Relaxed structures from a DFT study of these cases:
- HfCl4 adsorbed on a full inhibitor layer of butylphosphonic acid (bound by BuPO3H2 + OH* → PC4H10O3* + H2O; 5.6 per nm²) on Cu2O(100) with 5.6 bridging OH per nm² (a model of copper's native oxide)
- the reaction [C4H9O3P]H* + HfCl4 → [C4H9O3P]HfCl3* + HCl at a full inhibitor layer of butylphosphonic acid (bound by BuPO3H2 + OH* → PC4H10O3* + H2O; 5.6 per nm²) on Cu2O(100) with 5.6 bridging OH per nm² (a model of copper's native oxide)
- the reaction HfCl4 → HfCl3* + Cl* at a full inhibitor layer of butylphosphonic acid (bound by BuPO3H2 + OH* → PC4H10O3* + H2O; 5.6 per nm²) on Cu2O(100) with 5.6 bridging OH per nm² (a model of copper's native oxide)
- HfCl4 adsorbed on a full inhibitor layer of butylphosphonic acid (bound by BuPO3H2 + OH* → PC4H10O3* + H2O; 5.6 per nm²), less one molecule per cell, on Cu2O(100) with 5.6 bridging OH per nm² (a model of copper's native oxide)
- the reaction O-H* + HfCl4 → O-HfCl3* + HCl at a full inhibitor layer of butylphosphonic acid (bound by BuPO3H2 + OH* → PC4H10O3* + H2O; 5.6 per nm²), less one molecule per cell, on Cu2O(100) with 5.6 bridging OH per nm² (a model of copper's native oxide)
- the reaction [C4H9O3P]H* + HfCl4 → [C4H9O3P]HfCl3* + HCl at a full inhibitor layer of butylphosphonic acid (bound by BuPO3H2 + OH* → PC4H10O3* + H2O; 5.6 per nm²), less one molecule per cell, on Cu2O(100) with 5.6 bridging OH per nm² (a model of copper's native oxide)

They can include metastable forms and reference structures, such as a clean host or a free molecule. Learned potentials proposed many of the starting structures, and made any amorphous part.

A slab (C32Cu64H88O56P8), relaxed in r2SCAN+rVV10 with the first 56 atoms held:
248
Lattice="11.9648 0 0 0 11.9648 0 0 0 30" pbc="T T F"
H 2.984 0.804 6.008
H 8.967 0.816 6.012
H 5.975 3.802 6.002
H 11.955 3.81 6.005
H 2.991 6.791 6.003
H 8.97 6.787 6
H 5.982 9.79 6.003
H 11.963 9.783 6.015
O 5.976 2.989 6.521
O 11.957 2.994 6.521
O 2.989 5.976 6.522
O 8.971 5.975 6.521
O 5.98 8.975 6.521
O 11.962 8.967 6.53
O 2.984 11.954 6.526
O 8.966 11.963 6.525
Cu 1.565 0.014 7.71
Cu 4.402 0.014 7.711
Cu 7.549 0.019 7.712
Cu 10.384 0.017 7.71
Cu 1.411 3.013 7.706
Cu 4.558 3.011 7.706
Cu 7.394 3.013 7.707
Cu 10.54 3.014 7.707
Cu 1.57 6.001 7.707
Cu 4.406 5.999 7.709
Cu 7.552 5.999 7.706
Cu 10.388 6.001 7.708
Cu 1.416 8.988 7.714
Cu 4.563 8.997 7.707
Cu 7.397 8.995 7.708
Cu 10.542 8.988 7.713
O 5.975 0.001 8.656
O 2.984 2.989 8.651
O 8.967 2.991 8.653
O 5.98 5.982 8.652
O 11.962 5.983 8.652
O 2.992 8.972 8.655
O 8.968 8.971 8.656
O 11.957 11.963 8.655
Cu 2.983 1.487 9.713
Cu 5.978 1.505 9.71
Cu 8.969 1.488 9.714
Cu 11.959 1.503 9.708
Cu 2.985 4.491 9.708
Cu 5.98 4.481 9.716
Cu 8.97 4.493 9.71
Cu 11.96 4.482 9.714
Cu 2.989 7.469 9.715
Cu 5.978 7.486 9.708
Cu 8.969 7.469 9.718
Cu 11.961 7.485 9.71
Cu 2.986 10.476 9.71
Cu 5.977 10.463 9.717
Cu 8.969 10.476 9.71
Cu 11.958 10.46 9.715
O 5.974 2.99 10.79
O 11.956 2.989 10.787
O 2.983 5.976 10.788
O 8.967 5.978 10.791
O 5.974 8.97 10.788
O 11.956 8.969 10.791
O 2.982 11.962 10.789
O 8.965 11.962 10.789
Cu 1.452 2.95 11.904
Cu 4.501 2.957 11.888
Cu 7.435 2.95 11.906
Cu 10.485 2.956 11.886
Cu 1.511 5.947 11.887
Cu 4.444 5.939 11.905
Cu 7.494 5.945 11.888
Cu 10.428 5.941 11.907
Cu 1.453 8.932 11.906
Cu 4.503 8.937 11.887
Cu 7.435 8.932 11.905
Cu 10.484 8.939 11.889
Cu 1.51 11.928 11.888
Cu 4.444 11.924 11.905
Cu 7.493 11.93 11.888
Cu 10.426 11.923 11.906
O 2.985 2.919 12.905
O 8.97 2.916 12.904
O 5.978 5.906 12.904
O 11.962 5.909 12.907
O 2.987 8.899 12.904
O 8.968 8.902 12.906
O 5.977 11.892 12.905
O 11.96 11.888 12.905
Cu 5.865 1.572 13.784
Cu 11.853 1.57 13.781
Cu 2.877 4.563 13.784
Cu 8.864 4.561 13.783
Cu 5.871 7.552 13.781
Cu 11.848 7.554 13.785
Cu 2.881 10.544 13.782
Cu 8.857 10.547 13.785
Cu 2.958 1.334 13.902
Cu 8.935 1.333 13.903
Cu 5.941 4.322 13.903
Cu 11.929 4.324 13.902
Cu 2.953 7.315 13.903
Cu 8.941 7.317 13.903
Cu 5.947 10.307 13.902
Cu 11.924 10.305 13.904
O 5.885 2.893 15.188
O 11.874 2.892 15.184
O 2.895 5.886 15.188
O 8.885 5.885 15.184
O 5.893 8.874 15.184
O 11.867 8.876 15.189
O 2.903 11.867 15.184
O 8.877 11.869 15.188
O 2.384 2.797 15.691
O 8.36 2.799 15.688
O 5.37 5.787 15.689
O 11.36 5.786 15.692
O 2.378 8.781 15.688
O 8.368 8.78 15.692
O 5.377 11.769 15.691
O 11.352 11.77 15.689
P 0.993 2.702 16.293
P 6.971 2.706 16.294
P 3.981 5.697 16.295
P 9.968 5.694 16.293
P 0.989 8.688 16.295
P 6.976 8.684 16.293
P 3.986 11.676 16.293
P 9.963 11.68 16.295
H 0.222 0.627 16.381
H 6.207 0.63 16.386
H 3.213 3.623 16.387
H 9.194 3.62 16.382
H 0.224 6.612 16.388
H 6.204 6.609 16.381
H 3.211 9.602 16.381
H 9.196 9.605 16.388
O 0.766 1.323 16.959
O 6.744 1.329 16.965
O 3.75 4.322 16.967
O 9.738 4.315 16.96
O 0.761 7.312 16.967
O 6.748 7.305 16.959
O 3.755 10.298 16.96
O 9.732 10.305 16.968
H 4.138 1.843 17.328
H 10.123 1.85 17.325
H 1.145 4.833 17.329
H 7.128 4.839 17.326
H 4.14 7.832 17.325
H 10.121 7.826 17.328
H 1.147 10.822 17.326
H 7.127 10.816 17.329
C 3.786 0.862 17.651
C 9.768 0.871 17.651
C 0.793 3.852 17.651
C 6.775 3.859 17.651
C 9.768 6.845 17.651
C 3.785 6.852 17.65
C 0.793 9.842 17.651
C 6.775 9.834 17.651
H 2.713 0.943 17.83
H 8.696 0.955 17.831
H 5.702 3.942 17.831
H 11.685 3.932 17.831
H 2.713 6.936 17.83
H 8.696 6.926 17.83
H 5.702 9.914 17.831
H 11.685 9.926 17.831
H 5.572 0.295 18.737
H 11.554 0.307 18.738
H 2.579 3.284 18.737
H 8.561 3.295 18.738
H 5.571 6.288 18.738
H 11.554 6.276 18.738
H 2.579 9.277 18.738
H 8.562 9.265 18.737
C 4.506 0.426 18.93
C 10.488 0.435 18.931
C 1.514 3.415 18.931
C 7.495 3.424 18.931
C 4.505 6.417 18.93
C 10.489 6.408 18.931
C 1.513 9.407 18.931
C 7.496 9.398 18.931
H 1.126 2.444 19.258
H 7.109 2.452 19.257
H 4.119 5.445 19.256
H 10.1 5.437 19.258
H 1.126 8.436 19.258
H 7.107 8.428 19.258
H 4.118 11.419 19.256
H 10.102 11.428 19.256
H 4.642 2.434 19.678
H 10.62 2.443 19.681
H 1.651 5.424 19.677
H 7.628 5.432 19.68
H 4.638 8.425 19.681
H 10.627 8.417 19.678
H 1.648 11.416 19.68
H 7.636 11.407 19.676
C 4.325 1.449 20.045
C 10.304 1.457 20.046
C 1.334 4.439 20.045
C 7.311 4.447 20.046
C 4.321 7.439 20.046
C 10.309 7.432 20.045
C 1.33 10.431 20.046
C 7.318 10.423 20.044
H 3.26 1.544 20.279
H 9.238 1.55 20.278
H 0.269 4.534 20.279
H 6.245 4.54 20.278
H 3.255 7.532 20.277
H 9.243 7.528 20.279
H 0.265 10.525 20.278
H 6.253 10.519 20.279
H 6.172 1.043 21.111
H 0.184 1.053 21.115
H 3.181 4.033 21.11
H 9.156 4.041 21.115
H 0.19 7.024 21.111
H 6.165 7.033 21.115
H 3.175 10.024 21.114
H 9.164 10.016 21.109
C 5.098 1.102 21.309
C 11.075 1.11 21.311
C 2.108 4.093 21.309
C 8.082 4.099 21.311
C 5.091 7.091 21.311
C 11.082 7.085 21.309
C 2.101 10.083 21.311
C 8.091 10.077 21.308
H 4.784 0.135 21.71
H 10.761 0.141 21.71
H 1.794 3.126 21.711
H 7.768 3.131 21.711
H 4.777 6.123 21.71
H 10.767 6.118 21.711
H 1.786 9.116 21.711
H 7.776 9.11 21.711
H 4.942 1.852 22.088
H 10.916 1.858 22.091
H 1.952 4.843 22.088
H 7.924 4.848 22.09
H 4.933 7.84 22.091
H 10.927 7.835 22.088
H 1.945 10.833 22.09
H 7.937 10.828 22.086

A slab (C32Cu64H88O56P8), relaxed in r2SCAN+rVV10 with the first 56 atoms held:
248
Lattice="11.9648 0 0 0 11.9648 0 0 0 30" pbc="T T F"
H 2.984 0.804 6.008
H 8.967 0.816 6.012
H 5.975 3.802 6.002
H 11.955 3.81 6.005
H 2.991 6.791 6.003
H 8.97 6.787 6
H 5.982 9.79 6.003
H 11.963 9.783 6.015
O 5.976 2.989 6.521
O 11.957 2.994 6.521
O 2.989 5.976 6.522
O 8.971 5.975 6.521
O 5.98 8.975 6.521
O 11.962 8.967 6.53
O 2.984 11.954 6.526
O 8.966 11.963 6.525
Cu 1.565 0.014 7.71
Cu 4.402 0.014 7.711
Cu 7.549 0.019 7.712
Cu 10.384 0.017 7.71
Cu 1.411 3.013 7.706
Cu 4.558 3.011 7.706
Cu 7.394 3.013 7.707
Cu 10.54 3.014 7.707
Cu 1.57 6.001 7.707
Cu 4.406 5.999 7.709
Cu 7.552 5.999 7.706
Cu 10.388 6.001 7.708
Cu 1.416 8.988 7.714
Cu 4.563 8.997 7.707
Cu 7.397 8.995 7.708
Cu 10.542 8.988 7.713
O 5.975 0.001 8.656
O 2.984 2.989 8.651
O 8.967 2.991 8.653
O 5.98 5.982 8.652
O 11.962 5.983 8.652
O 2.992 8.972 8.655
O 8.968 8.971 8.656
O 11.957 11.963 8.655
Cu 2.983 1.487 9.713
Cu 5.978 1.505 9.71
Cu 8.969 1.488 9.714
Cu 11.959 1.503 9.708
Cu 2.985 4.491 9.708
Cu 5.98 4.481 9.716
Cu 8.97 4.493 9.71
Cu 11.96 4.482 9.714
Cu 2.989 7.469 9.715
Cu 5.978 7.486 9.708
Cu 8.969 7.469 9.718
Cu 11.961 7.485 9.71
Cu 2.986 10.476 9.71
Cu 5.977 10.463 9.717
Cu 8.969 10.476 9.71
Cu 11.958 10.46 9.715
O 5.974 2.99 10.79
O 11.956 2.989 10.787
O 2.983 5.976 10.788
O 8.966 5.977 10.791
O 5.974 8.97 10.789
O 11.956 8.969 10.791
O 2.981 11.962 10.789
O 8.965 11.962 10.789
Cu 1.451 2.95 11.904
Cu 4.502 2.954 11.888
Cu 7.435 2.95 11.907
Cu 10.485 2.953 11.887
Cu 1.511 5.943 11.887
Cu 4.443 5.94 11.906
Cu 7.493 5.943 11.889
Cu 10.427 5.941 11.907
Cu 1.452 8.932 11.907
Cu 4.502 8.935 11.888
Cu 7.434 8.932 11.906
Cu 10.484 8.935 11.889
Cu 1.51 11.926 11.888
Cu 4.442 11.924 11.906
Cu 7.493 11.927 11.888
Cu 10.425 11.923 11.907
O 2.985 2.914 12.904
O 8.97 2.914 12.905
O 5.977 5.905 12.905
O 11.961 5.905 12.906
O 2.987 8.896 12.906
O 8.968 8.896 12.906
O 5.977 11.887 12.905
O 11.959 11.886 12.906
Cu 5.868 1.568 13.783
Cu 11.851 1.568 13.782
Cu 2.878 4.559 13.783
Cu 8.861 4.559 13.784
Cu 5.869 7.551 13.783
Cu 11.851 7.551 13.785
Cu 2.879 10.542 13.783
Cu 8.86 10.542 13.784
Cu 2.954 1.329 13.9
Cu 8.936 1.328 13.901
Cu 5.943 4.319 13.901
Cu 11.926 4.32 13.901
Cu 2.953 7.311 13.901
Cu 8.934 7.311 13.902
Cu 5.943 10.301 13.901
Cu 11.925 10.301 13.902
O 5.888 2.89 15.186
O 11.87 2.89 15.185
O 2.897 5.882 15.186
O 8.88 5.882 15.186
O 5.888 8.873 15.186
O 11.87 8.873 15.188
O 2.898 11.865 15.185
O 8.88 11.865 15.187
O 2.381 2.796 15.689
O 8.363 2.796 15.689
O 5.373 5.786 15.69
O 11.355 5.786 15.691
O 2.38 8.778 15.691
O 8.363 8.778 15.691
O 5.373 11.767 15.69
O 11.355 11.767 15.691
P 0.991 2.701 16.293
P 6.973 2.702 16.293
P 3.982 5.693 16.294
P 9.964 5.693 16.294
P 0.99 8.684 16.295
P 6.973 8.684 16.294
P 3.983 11.676 16.293
P 9.964 11.676 16.295
H 0.222 0.626 16.383
H 6.205 0.626 16.384
H 3.213 3.619 16.385
H 9.195 3.619 16.385
H 0.222 6.61 16.386
H 6.204 6.609 16.385
H 3.212 9.602 16.385
H 9.195 9.602 16.386
O 0.764 1.323 16.962
O 6.746 1.324 16.963
O 3.753 4.316 16.964
O 9.736 4.316 16.964
O 0.762 7.307 16.965
O 6.745 7.307 16.964
O 3.753 10.299 16.964
O 9.734 10.299 16.965
H 4.14 1.844 17.325
H 10.123 1.844 17.326
H 1.147 4.834 17.326
H 7.129 4.834 17.327
H 4.139 7.826 17.327
H 10.121 7.826 17.327
H 1.147 10.817 17.327
H 7.129 10.817 17.327
C 3.785 0.865 17.65
C 9.768 0.865 17.651
C 0.792 3.854 17.65
C 6.775 3.854 17.651
C 3.784 6.846 17.651
C 9.766 6.846 17.651
C 0.792 9.837 17.652
C 6.774 9.837 17.651
H 2.713 0.949 17.829
H 8.695 0.949 17.83
H 5.702 3.937 17.829
H 11.684 3.937 17.829
H 2.712 6.93 17.829
H 8.694 6.929 17.83
H 5.702 9.921 17.83
H 11.685 9.921 17.831
H 5.57 0.296 18.737
H 11.553 0.299 18.739
H 2.577 3.285 18.738
H 8.56 3.287 18.739
H 5.569 6.278 18.739
H 11.55 6.276 18.738
H 2.577 9.267 18.739
H 8.558 9.264 18.737
C 4.504 0.428 18.93
C 10.487 0.428 18.931
C 1.511 3.417 18.93
C 7.494 3.417 18.931
C 4.503 6.409 18.931
C 10.485 6.409 18.931
C 1.512 9.401 18.932
C 7.494 9.4 18.931
H 1.122 2.446 19.256
H 7.106 2.446 19.256
H 4.115 5.438 19.256
H 10.095 5.439 19.258
H 1.122 8.431 19.259
H 7.101 8.432 19.26
H 4.115 11.423 19.257
H 10.1 11.422 19.256
H 4.642 2.437 19.677
H 10.619 2.437 19.681
H 1.648 5.425 19.678
H 7.628 5.426 19.68
H 4.638 8.417 19.681
H 10.625 8.417 19.678
H 1.653 11.41 19.678
H 7.64 11.41 19.674
C 4.324 1.453 20.044
C 10.303 1.451 20.046
C 1.33 4.441 20.045
C 7.311 4.44 20.046
C 4.32 7.432 20.046
C 10.306 7.433 20.045
C 1.333 10.426 20.045
C 7.318 10.427 20.043
H 3.258 1.549 20.277
H 9.238 1.543 20.279
H 0.264 4.535 20.278
H 6.245 4.534 20.278
H 3.254 7.526 20.279
H 9.24 7.53 20.279
H 0.268 10.523 20.279
H 6.254 10.528 20.277
H 0.185 1.049 21.114
H 6.169 1.047 21.111
H 3.176 4.036 21.112
H 9.157 4.036 21.114
H 0.186 7.026 21.112
H 6.165 7.026 21.115
H 3.178 10.017 21.113
H 9.163 10.015 21.109
C 5.095 1.106 21.309
C 11.076 1.103 21.311
C 2.102 4.093 21.309
C 8.083 4.093 21.311
C 5.091 7.083 21.311
C 11.077 7.085 21.31
C 2.105 10.078 21.31
C 8.09 10.079 21.308
H 4.781 0.138 21.709
H 10.765 0.133 21.708
H 1.79 3.125 21.709
H 7.77 3.124 21.709
H 4.779 6.113 21.709
H 10.763 6.117 21.71
H 1.789 9.11 21.71
H 7.773 9.114 21.71
H 10.916 1.85 22.092
H 4.939 1.855 22.088
H 1.944 4.842 22.089
H 7.924 4.841 22.091
H 4.932 7.83 22.092
H 10.921 7.834 22.089
H 1.949 10.827 22.089
H 7.938 10.831 22.086

A slab (C28Cl4Cu64H79HfO54P7), relaxed in r2SCAN+rVV10 with the first 56 atoms held:
237
Lattice="11.9648 0 0 0 11.9648 0 0 0 32.5" pbc="T T F"
H 2.984 0.804 6.008
H 8.967 0.816 6.012
H 5.975 3.802 6.002
H 11.955 3.81 6.005
H 2.991 6.791 6.003
H 8.97 6.787 6
H 5.982 9.79 6.003
H 11.963 9.783 6.015
O 5.976 2.989 6.521
O 11.957 2.994 6.521
O 2.989 5.976 6.522
O 8.971 5.975 6.521
O 5.98 8.975 6.521
O 11.962 8.967 6.53
O 2.984 11.954 6.526
O 8.966 11.963 6.525
Cu 1.565 0.014 7.71
Cu 4.402 0.014 7.711
Cu 7.549 0.019 7.711
Cu 10.384 0.017 7.71
Cu 1.411 3.013 7.706
Cu 4.558 3.011 7.706
Cu 7.394 3.013 7.707
Cu 10.54 3.014 7.707
Cu 1.57 6.001 7.707
Cu 4.406 5.999 7.708
Cu 7.552 5.999 7.706
Cu 10.388 6.001 7.708
Cu 1.416 8.988 7.714
Cu 4.563 8.997 7.707
Cu 7.397 8.995 7.708
Cu 10.542 8.988 7.713
O 5.975 0.001 8.656
O 2.984 2.989 8.651
O 8.967 2.991 8.653
O 5.98 5.982 8.652
O 11.962 5.983 8.652
O 2.992 8.972 8.655
O 8.968 8.971 8.656
O 11.957 11.963 8.655
Cu 2.983 1.487 9.713
Cu 5.978 1.505 9.71
Cu 8.969 1.488 9.714
Cu 11.959 1.503 9.708
Cu 2.985 4.491 9.708
Cu 5.98 4.481 9.716
Cu 8.97 4.493 9.71
Cu 11.96 4.482 9.714
Cu 2.989 7.469 9.715
Cu 5.978 7.486 9.708
Cu 8.969 7.469 9.718
Cu 11.961 7.485 9.71
Cu 2.986 10.476 9.71
Cu 5.977 10.463 9.717
Cu 8.969 10.476 9.71
Cu 11.958 10.46 9.715
O 0.003 2.99 10.774
O 6.02 2.989 10.786
O 3.005 5.978 10.782
O 8.935 5.974 10.78
O 0.037 8.973 10.806
O 5.937 8.971 10.8
O 2.992 11.963 10.793
O 8.927 11.959 10.794
Cu 10.475 2.924 11.842
Cu 1.52 3.012 11.81
Cu 1.506 6.059 11.836
Cu 7.49 2.925 11.888
Cu 4.554 3.005 11.881
Cu 4.466 5.954 11.886
Cu 7.489 5.964 11.904
Cu 10.41 6.031 11.865
Cu 7.431 8.913 11.876
Cu 10.497 8.936 11.876
Cu 4.465 8.961 11.91
Cu 1.498 11.898 11.864
Cu 4.445 11.925 11.913
Cu 7.482 11.898 11.936
Cu 10.405 11.874 11.893
Cu 1.49 8.985 11.96
O 11.949 6.181 12.832
O 8.999 2.837 12.915
O 3.023 3.048 12.869
O 5.972 5.957 12.922
O 8.961 8.841 12.883
O 11.948 11.798 12.883
O 3.006 8.951 13.028
O 5.95 11.88 12.966
Cu 2.855 1.431 13.727
Cu 0.081 4.545 13.701
Cu 8.974 4.537 13.691
Cu 2.753 4.683 13.717
Cu 0.007 1.448 13.782
Cu 5.99 1.578 13.765
Cu 5.778 7.58 13.783
Cu 8.947 10.467 13.79
Cu 9.071 1.242 13.901
Cu 6.166 4.389 13.891
Cu 8.964 7.284 13.927
Cu 0.079 7.702 13.898
Cu 5.843 10.315 13.919
Cu 2.992 7.364 13.993
Cu 2.927 10.541 13.993
Cu 0.116 10.362 14.059
O 0.2 3.013 14.736
O 2.799 0.123 15.083
O 6.175 2.928 15.091
O 9.056 5.797 15.149
O 2.86 5.906 15.199
O 5.733 8.905 15.16
O 9.032 11.771 15.179
O 0.218 8.954 15.331
H 11.576 3.112 15.499
O 11.553 5.938 15.652
O 8.211 8.714 15.692
O 8.588 2.581 15.809
O 5.298 5.528 15.809
O 11.512 11.761 15.783
O 2.634 9.152 16.147
P 10.186 5.631 16.213
P 7.149 2.588 16.255
H 9.455 3.505 16.331
P 3.868 5.423 16.288
P 6.816 8.676 16.273
P 10.119 11.565 16.294
H 1.569 2.257 16.427
H 6.041 6.568 16.422
H 0.487 6.705 16.418
H 9.205 9.545 16.356
P 3.117 0.56 16.548
H 3.952 3.129 16.483
P 1.209 8.795 16.522
O 4.297 1.499 16.644
O 3.436 3.965 16.653
O 10.182 4.157 16.725
H 5.707 1.138 16.78
O 6.738 1.172 16.773
O 9.868 10.129 16.872
H 3.124 10.352 16.861
O 1.059 7.33 17.012
O 6.522 7.316 16.962
H 0.816 0.835 17.079
C 1.707 1.458 17.166
H 6.959 10.846 17.204
H 7.157 4.736 17.259
H 10.036 7.704 17.305
O 3.417 11.22 17.347
H 10.102 1.668 17.472
H 3.737 7.404 17.534
C 6.922 3.731 17.615
C 9.798 6.681 17.611
C 6.589 9.882 17.568
C 9.791 0.652 17.719
H 5.514 9.996 17.736
C 3.613 6.347 17.796
H 8.714 6.645 17.761
H 0.874 10.792 17.769
H 8.709 0.67 17.86
H 5.857 3.724 17.869
H 1.077 3.983 18.017
C 0.745 9.731 17.976
H 2.565 6.224 18.064
H 11.648 9.563 18.157
C 1.883 2.074 18.553
H 11.842 2.874 18.634
H 8.823 3.378 18.581
H 8.375 9.33 18.649
H 2.898 2.462 18.666
H 5.558 6.013 18.701
H 11.623 6.316 18.713
C 0.905 3.221 18.786
C 7.762 3.369 18.843
H 11.568 0.239 18.888
C 10.545 6.323 18.897
H 2.654 9.369 18.935
C 7.309 9.467 18.855
C 10.481 0.194 19.007
C 4.504 5.971 18.978
H 7.525 2.35 19.162
H 10.273 5.31 19.212
H 6.926 8.498 19.193
C 1.589 9.296 19.177
H 10.236 11.112 19.212
H 1.755 1.308 19.33
H 4.291 4.94 19.289
H 1.392 8.241 19.395
H 10.452 8.33 19.646
H 7.456 11.477 19.59
H 7.713 5.357 19.656
H 4.439 7.949 19.794
H 10.262 2.107 19.959
C 7.519 4.332 19.998
C 10.23 7.319 20.009
C 7.15 10.494 19.966
C 4.257 6.925 20.143
C 10.082 1.055 20.2
C 1.054 3.826 20.174
H 9.152 7.306 20.212
H 6.09 10.587 20.227
H 1.471 11.19 20.177
Cl 4.997 1.453 20.253
H 2.082 4.169 20.34
H 6.46 4.302 20.273
H 0.394 4.681 20.318
H 9.003 0.965 20.366
H 3.197 6.888 20.42
C 1.314 10.133 20.419
H 0.259 10.038 20.698
H 9.018 9.994 20.942
H 0.825 3.093 20.951
H 9.436 4.08 20.99
H 6.183 6.726 21.124
H 0.115 7.096 21.118
C 8.369 4.029 21.223
C 7.965 10.129 21.2
H 11.91 0.785 21.329
C 11.001 7.059 21.294
H 3.26 9.857 21.333
C 5.119 6.645 21.365
C 10.831 0.695 21.474
H 8.166 3.025 21.604
H 7.611 9.193 21.64
C 2.202 9.74 21.591
H 10.768 6.074 21.705
H 4.946 5.638 21.753
H 10.626 11.632 21.782
H 2.051 8.694 21.869
H 8.167 4.737 22.029
H 7.907 10.9 21.97
H 10.763 7.802 22.058
H 4.905 7.353 22.169
H 10.551 1.354 22.3
Hf 4.552 1.352 22.507
H 1.999 10.351 22.472
Cl 2.287 1.465 22.886
Cl 5.34 11.341 23.385
Cl 5.577 3.13 23.55
